Relaxed structures from a DFT study of cyclo[CH(CH2CH3)CH2CH2CH2CH2] adsorbed on Al-terminated RuAl(100)

They can include metastable forms and reference structures, such as a clean host or a free molecule. Learned potentials proposed many of the starting structures, and made any amorphous part.

A slab (Al48C7H14Ru36), relaxed in rev-vdW-DF2 with the first 48 atoms held:
105
Lattice="10.7907 0 0 -4.1503 9.9606 0 0 0 27.5" pbc="T T F"
Al 0 0 6
Al 4.15 0.83 6
Al 8.3 1.66 6
Al 1.66 2.49 6
Al 5.81 3.32 6
Al -0.83 4.15 6
Al 3.32 4.98 6
Al 7.471 5.81 6
Al 0.83 6.64 6
Al 4.98 7.471 6
Al -1.66 8.3 6
Al 2.49 9.131 6
Ru 2.075 0.415 7.496
Ru 6.225 1.245 7.496
Ru -0.415 2.075 7.496
Ru 3.735 2.905 7.496
Ru 7.886 3.735 7.496
Ru 1.245 4.565 7.496
Ru 5.395 5.395 7.496
Ru -1.245 6.225 7.496
Ru 2.905 7.056 7.496
Ru 7.055 7.886 7.496
Ru 0.415 8.716 7.496
Ru 4.565 9.546 7.496
Al 0 0 8.993
Al 4.15 0.83 8.993
Al 8.3 1.66 8.993
Al 1.66 2.49 8.993
Al 5.81 3.32 8.993
Al -0.83 4.15 8.993
Al 3.32 4.98 8.993
Al 7.471 5.81 8.993
Al 0.83 6.64 8.993
Al 4.98 7.471 8.993
Al -1.66 8.3 8.993
Al 2.49 9.131 8.993
Ru 2.075 0.415 10.489
Ru 6.225 1.245 10.489
Ru -0.415 2.075 10.489
Ru 3.735 2.905 10.489
Ru 7.886 3.735 10.489
Ru 1.245 4.565 10.489
Ru 5.395 5.395 10.489
Ru -1.245 6.225 10.489
Ru 2.905 7.056 10.489
Ru 7.055 7.886 10.489
Ru 0.415 8.716 10.489
Ru 4.565 9.546 10.489
Al 0 0 11.969
Al 4.15 0.83 11.967
Al 8.301 1.66 11.968
Al 1.66 2.49 11.968
Al 5.81 3.32 11.967
Al -0.831 4.151 11.969
Al 3.32 4.98 11.968
Al 7.471 5.811 11.969
Al 0.83 6.641 11.968
Al 4.98 7.47 11.968
Al -1.66 8.3 11.968
Al 2.49 9.13 11.968
Ru 2.075 0.415 13.533
Ru 6.226 1.245 13.53
Ru -0.416 2.076 13.534
Ru 3.735 2.905 13.532
Ru 7.886 3.736 13.533
Ru 1.244 4.566 13.531
Ru 5.396 5.396 13.532
Ru -1.245 6.225 13.534
Ru 2.906 7.055 13.534
Ru 7.055 7.885 13.533
Ru 0.415 8.716 13.531
Ru 4.566 9.545 13.532
Al 0.001 0 14.794
Al 4.151 0.83 14.79
Al 8.298 1.659 14.796
Al 1.661 2.491 14.792
Al 5.81 3.321 14.788
Al -0.831 4.151 14.796
Al 3.321 4.978 14.795
Al 7.47 5.81 14.797
Al 0.83 6.642 14.794
Al 4.981 7.47 14.796
Al -1.659 8.302 14.791
Al 2.489 9.133 14.794
H 4.208 0.906 17.168
H -1.595 8.285 17.428
H 5.71 2.962 17.466
H 1.837 0.597 17.639
H 0.713 8.28 17.682
H 3.214 2.99 18.033
C 3.921 0.971 18.25
C 2.556 0.29 18.417
C -1.303 8.733 18.399
C 5.325 3.095 18.495
C 3.953 2.442 18.647
C 0.226 8.588 18.624
H 5.284 4.176 18.695
H 5.928 0.193 18.77
C 4.867 0.033 19.012
H 6.067 2.651 19.174
H -1.889 8.199 19.161
H 2.13 0.59 19.39
H 0.474 7.828 19.378
H 3.611 2.532 19.694
H 4.741 0.205 20.096

A slab (Al48C7H14Ru36), relaxed in rev-vdW-DF2 with the first 48 atoms held:
105
Lattice="10.7907 0 0 -4.1503 9.9606 0 0 0 27.5" pbc="T T F"
Al 0 0 6
Al 4.15 0.83 6
Al 8.3 1.66 6
Al 1.66 2.49 6
Al 5.81 3.32 6
Al -0.83 4.15 6
Al 3.32 4.98 6
Al 7.471 5.81 6
Al 0.83 6.64 6
Al 4.98 7.471 6
Al -1.66 8.3 6
Al 2.49 9.131 6
Ru 2.075 0.415 7.496
Ru 6.225 1.245 7.496
Ru -0.415 2.075 7.496
Ru 3.735 2.905 7.496
Ru 7.886 3.735 7.496
Ru 1.245 4.565 7.496
Ru 5.395 5.395 7.496
Ru -1.245 6.225 7.496
Ru 2.905 7.056 7.496
Ru 7.055 7.886 7.496
Ru 0.415 8.716 7.496
Ru 4.565 9.546 7.496
Al 0 0 8.993
Al 4.15 0.83 8.993
Al 8.3 1.66 8.993
Al 1.66 2.49 8.993
Al 5.81 3.32 8.993
Al -0.83 4.15 8.993
Al 3.32 4.98 8.993
Al 7.471 5.81 8.993
Al 0.83 6.64 8.993
Al 4.98 7.471 8.993
Al -1.66 8.3 8.993
Al 2.49 9.131 8.993
Ru 2.075 0.415 10.489
Ru 6.225 1.245 10.489
Ru -0.415 2.075 10.489
Ru 3.735 2.905 10.489
Ru 7.886 3.735 10.489
Ru 1.245 4.565 10.489
Ru 5.395 5.395 10.489
Ru -1.245 6.225 10.489
Ru 2.905 7.056 10.489
Ru 7.055 7.886 10.489
Ru 0.415 8.716 10.489
Ru 4.565 9.546 10.489
Al 0 0 11.968
Al 4.15 0.83 11.968
Al 8.301 1.66 11.967
Al 1.66 2.49 11.968
Al 5.811 3.32 11.967
Al -0.83 4.15 11.968
Al 3.32 4.98 11.967
Al 7.47 5.81 11.968
Al 0.83 6.641 11.968
Al 4.981 7.47 11.969
Al -1.66 8.3 11.969
Al 2.49 9.131 11.968
Ru 2.075 0.414 13.532
Ru 6.226 1.244 13.53
Ru -0.413 2.075 13.533
Ru 3.735 2.905 13.53
Ru 7.886 3.735 13.533
Ru 1.245 4.566 13.532
Ru 5.395 5.395 13.534
Ru -1.245 6.226 13.533
Ru 2.904 7.056 13.532
Ru 7.056 7.886 13.533
Ru 0.414 8.715 13.533
Ru 4.566 9.544 13.534
Al 0 0 14.796
Al 4.151 0.833 14.794
Al 8.3 1.66 14.789
Al 1.662 2.49 14.795
Al 5.81 3.318 14.789
Al -0.83 4.149 14.793
Al 3.32 4.981 14.788
Al 7.469 5.809 14.793
Al 0.83 6.64 14.797
Al 4.98 7.469 14.796
Al -1.66 8.3 14.797
Al 2.49 9.131 14.793
H 5.793 3.261 17.161
H 8.328 1.59 17.365
H 3.575 4.508 17.48
H 6.252 0.597 17.647
H 8.079 3.951 17.667
H 5.839 5.551 18.074
C 6.022 3.416 18.248
C 7.901 1.85 18.355
C 7.545 3.351 18.422
C 3.869 4.772 18.513
C 6.571 1.083 18.586
H 4.51 1.869 18.721
C 5.388 4.736 18.67
H 3.463 5.771 18.728
C 5.541 2.156 18.979
H 8.674 1.581 19.089
H 3.372 4.052 19.18
H 6.665 0.289 19.341
H 7.804 3.765 19.412
H 5.66 4.936 19.723
H 5.569 2.345 20.069

A slab (Al48C7H14Ru36), relaxed in rev-vdW-DF2 with the first 48 atoms held:
105
Lattice="10.7907 0 0 -4.1503 9.9606 0 0 0 27.5" pbc="T T F"
Al 0 0 6
Al 4.15 0.83 6
Al 8.3 1.66 6
Al 1.66 2.49 6
Al 5.81 3.32 6
Al -0.83 4.15 6
Al 3.32 4.98 6
Al 7.471 5.81 6
Al 0.83 6.64 6
Al 4.98 7.471 6
Al -1.66 8.3 6
Al 2.49 9.131 6
Ru 2.075 0.415 7.496
Ru 6.225 1.245 7.496
Ru -0.415 2.075 7.496
Ru 3.735 2.905 7.496
Ru 7.886 3.735 7.496
Ru 1.245 4.565 7.496
Ru 5.395 5.395 7.496
Ru -1.245 6.225 7.496
Ru 2.905 7.056 7.496
Ru 7.055 7.886 7.496
Ru 0.415 8.716 7.496
Ru 4.565 9.546 7.496
Al 0 0 8.993
Al 4.15 0.83 8.993
Al 8.3 1.66 8.993
Al 1.66 2.49 8.993
Al 5.81 3.32 8.993
Al -0.83 4.15 8.993
Al 3.32 4.98 8.993
Al 7.471 5.81 8.993
Al 0.83 6.64 8.993
Al 4.98 7.471 8.993
Al -1.66 8.3 8.993
Al 2.49 9.131 8.993
Ru 2.075 0.415 10.489
Ru 6.225 1.245 10.489
Ru -0.415 2.075 10.489
Ru 3.735 2.905 10.489
Ru 7.886 3.735 10.489
Ru 1.245 4.565 10.489
Ru 5.395 5.395 10.489
Ru -1.245 6.225 10.489
Ru 2.905 7.056 10.489
Ru 7.055 7.886 10.489
Ru 0.415 8.716 10.489
Ru 4.565 9.546 10.489
Al 0 0 11.969
Al 4.15 0.83 11.969
Al 8.301 1.66 11.968
Al 1.66 2.49 11.968
Al 5.81 3.32 11.968
Al -0.83 4.15 11.967
Al 3.32 4.979 11.968
Al 7.471 5.811 11.968
Al 0.83 6.64 11.966
Al 4.98 7.471 11.968
Al -1.66 8.3 11.968
Al 2.49 9.131 11.967
Ru 2.074 0.415 13.532
Ru 6.225 1.246 13.532
Ru -0.415 2.075 13.534
Ru 3.736 2.905 13.534
Ru 7.885 3.735 13.531
Ru 1.245 4.564 13.53
Ru 5.396 5.395 13.531
Ru -1.245 6.225 13.532
Ru 2.905 7.055 13.529
Ru 7.054 7.886 13.533
Ru 0.415 8.715 13.534
Ru 4.565 9.546 13.533
Al -0.001 0 14.796
Al 4.151 0.828 14.796
Al 8.3 1.66 14.796
Al 1.66 2.491 14.794
Al 5.812 3.32 14.796
Al -0.83 4.151 14.788
Al 3.318 4.983 14.793
Al 7.471 5.81 14.793
Al 0.831 6.638 14.788
Al 4.977 7.469 14.794
Al -1.659 8.3 14.792
Al 2.49 9.131 14.787
H 0.875 6.595 17.142
H -0.952 4.158 17.355
H 2.534 8.523 17.462
H 1.341 3.943 17.634
H -1.512 6.466 17.629
H 0.047 8.737 18.039
C 0.599 6.667 18.227
C -0.637 4.556 18.34
C -0.812 6.089 18.393
C 2.161 8.675 18.492
C 0.874 4.289 18.573
C 0.744 8.126 18.643
H 2.544 5.729 18.716
H 2.204 9.753 18.705
C 1.476 5.649 18.967
H -1.27 4.047 19.081
H 2.87 8.168 19.165
H 1.056 3.51 19.327
H -1.206 6.399 19.378
H 0.414 8.227 19.693
H 1.377 5.82 20.056

A slab (Al48C7H14Ru36), relaxed in rev-vdW-DF2 with the first 48 atoms held:
105
Lattice="10.7907 0 0 -4.1503 9.9606 0 0 0 27.5" pbc="T T F"
Al 0 0 6
Al 4.15 0.83 6
Al 8.3 1.66 6
Al 1.66 2.49 6
Al 5.81 3.32 6
Al -0.83 4.15 6
Al 3.32 4.98 6
Al 7.471 5.81 6
Al 0.83 6.64 6
Al 4.98 7.471 6
Al -1.66 8.3 6
Al 2.49 9.131 6
Ru 2.075 0.415 7.496
Ru 6.225 1.245 7.496
Ru -0.415 2.075 7.496
Ru 3.735 2.905 7.496
Ru 7.886 3.735 7.496
Ru 1.245 4.565 7.496
Ru 5.395 5.395 7.496
Ru -1.245 6.225 7.496
Ru 2.905 7.056 7.496
Ru 7.055 7.886 7.496
Ru 0.415 8.716 7.496
Ru 4.565 9.546 7.496
Al 0 0 8.993
Al 4.15 0.83 8.993
Al 8.3 1.66 8.993
Al 1.66 2.49 8.993
Al 5.81 3.32 8.993
Al -0.83 4.15 8.993
Al 3.32 4.98 8.993
Al 7.471 5.81 8.993
Al 0.83 6.64 8.993
Al 4.98 7.471 8.993
Al -1.66 8.3 8.993
Al 2.49 9.131 8.993
Ru 2.075 0.415 10.489
Ru 6.225 1.245 10.489
Ru -0.415 2.075 10.489
Ru 3.735 2.905 10.489
Ru 7.886 3.735 10.489
Ru 1.245 4.565 10.489
Ru 5.395 5.395 10.489
Ru -1.245 6.225 10.489
Ru 2.905 7.056 10.489
Ru 7.055 7.886 10.489
Ru 0.415 8.716 10.489
Ru 4.565 9.546 10.489
Al 0 -0.001 11.969
Al 4.15 0.83 11.969
Al 8.301 1.66 11.968
Al 1.66 2.49 11.969
Al 5.81 3.32 11.967
Al -0.829 4.149 11.968
Al 3.32 4.98 11.967
Al 7.47 5.81 11.966
Al 0.83 6.64 11.968
Al 4.98 7.471 11.967
Al -1.66 8.301 11.968
Al 2.49 9.131 11.968
Ru 2.075 0.415 13.533
Ru 6.225 1.244 13.532
Ru -0.414 2.073 13.533
Ru 3.735 2.904 13.532
Ru 7.886 3.734 13.531
Ru 1.245 4.565 13.533
Ru 5.395 5.395 13.529
Ru -1.245 6.225 13.528
Ru 2.903 7.056 13.531
Ru 7.056 7.885 13.533
Ru 0.415 8.716 13.534
Ru 4.565 9.546 13.533
Al 4.151 0.831 14.797
Al 8.3 1.662 14.796
Al 1.661 2.491 14.797
Al 5.811 3.321 14.788
Al -0.832 4.15 14.792
Al 3.322 4.981 14.79
Al 7.471 5.809 14.787
Al 0.829 6.64 14.793
Al 4.979 7.469 14.788
Al -1.661 8.299 14.793
Al 2.49 9.13 14.796
Al 6.64 9.958 14.796
H 7.22 5.702 17.134
H 5.76 3.517 17.356
H 3.961 5.04 17.55
H -1.073 6.133 17.548
H 5.281 7.027 17.51
C 7.006 5.864 18.223
H -2.863 7.806 18.232
C 5.553 6.356 18.346
C 5.638 3.893 18.394
C 4.663 5.089 18.402
H 7.836 3.844 18.589
C -1.302 6.353 18.604
C -2.742 6.84 18.756
C 6.975 4.471 18.867
H -0.584 7.113 18.948
H 5.286 3.04 18.992
H -1.121 5.435 19.183
H 4.045 5.084 19.312
H 5.445 6.952 19.267
H 7.828 7.038 19.822
H 6.981 4.579 19.968

A slab (Al48C7H14Ru36), relaxed in rev-vdW-DF2 with the first 48 atoms held:
105
Lattice="10.7907 0 0 -4.1503 9.9606 0 0 0 27.5" pbc="T T F"
Al 0 0 6
Al 4.15 0.83 6
Al 8.3 1.66 6
Al 1.66 2.49 6
Al 5.81 3.32 6
Al -0.83 4.15 6
Al 3.32 4.98 6
Al 7.471 5.81 6
Al 0.83 6.64 6
Al 4.98 7.471 6
Al -1.66 8.3 6
Al 2.49 9.131 6
Ru 2.075 0.415 7.496
Ru 6.225 1.245 7.496
Ru -0.415 2.075 7.496
Ru 3.735 2.905 7.496
Ru 7.886 3.735 7.496
Ru 1.245 4.565 7.496
Ru 5.395 5.395 7.496
Ru -1.245 6.225 7.496
Ru 2.905 7.056 7.496
Ru 7.055 7.886 7.496
Ru 0.415 8.716 7.496
Ru 4.565 9.546 7.496
Al 0 0 8.993
Al 4.15 0.83 8.993
Al 8.3 1.66 8.993
Al 1.66 2.49 8.993
Al 5.81 3.32 8.993
Al -0.83 4.15 8.993
Al 3.32 4.98 8.993
Al 7.471 5.81 8.993
Al 0.83 6.64 8.993
Al 4.98 7.471 8.993
Al -1.66 8.3 8.993
Al 2.49 9.131 8.993
Ru 2.075 0.415 10.489
Ru 6.225 1.245 10.489
Ru -0.415 2.075 10.489
Ru 3.735 2.905 10.489
Ru 7.886 3.735 10.489
Ru 1.245 4.565 10.489
Ru 5.395 5.395 10.489
Ru -1.245 6.225 10.489
Ru 2.905 7.056 10.489
Ru 7.055 7.886 10.489
Ru 0.415 8.716 10.489
Ru 4.565 9.546 10.489
Al 0 0 11.969
Al 4.15 0.831 11.967
Al 8.3 1.661 11.969
Al 1.66 2.49 11.969
Al 5.811 3.32 11.969
Al -0.83 4.15 11.969
Al 3.32 4.98 11.968
Al 7.471 5.81 11.969
Al 0.83 6.64 11.966
Al 4.981 7.47 11.968
Al -1.661 8.301 11.967
Al 2.491 9.131 11.966
Ru 2.074 0.416 13.533
Ru 6.226 1.246 13.534
Ru -0.416 2.075 13.534
Ru 3.735 2.905 13.534
Ru 7.886 3.735 13.534
Ru 1.245 4.565 13.534
Ru 5.397 5.395 13.532
Ru -1.246 6.225 13.531
Ru 2.906 7.054 13.53
Ru 7.055 7.885 13.533
Ru 0.414 8.716 13.526
Ru 4.566 9.546 13.532
Al 0 -0.001 14.797
Al 4.151 0.827 14.79
Al 8.3 1.659 14.796
Al 1.66 2.491 14.796
Al 5.81 3.32 14.796
Al -0.829 4.152 14.797
Al 3.321 4.982 14.793
Al 7.472 5.811 14.797
Al 0.83 6.644 14.786
Al 4.978 7.47 14.794
Al -1.657 8.301 14.792
Al 2.489 9.129 14.784
H 2.278 9.008 17.24
H 1.056 6.786 17.306
H 4.045 0.711 17.363
H -0.599 8.445 17.703
H 6.253 1.382 18.029
H 3.425 6.592 18.098
H 2.592 5.031 18.26
C 2.229 9.161 18.343
C 4.293 0.424 18.406
C 1.269 6.759 18.398
C 5.807 0.585 18.645
C 2.612 6.07 18.626
C -0.165 8.881 18.622
H 3.248 9.009 18.729
H 0.455 6.159 18.84
C 1.189 8.191 18.924
H 3.692 1.084 19.048
H -0.896 8.711 19.426
H 6.001 0.838 19.701
H 2.869 6.044 19.697
H 1.338 8.166 20.022
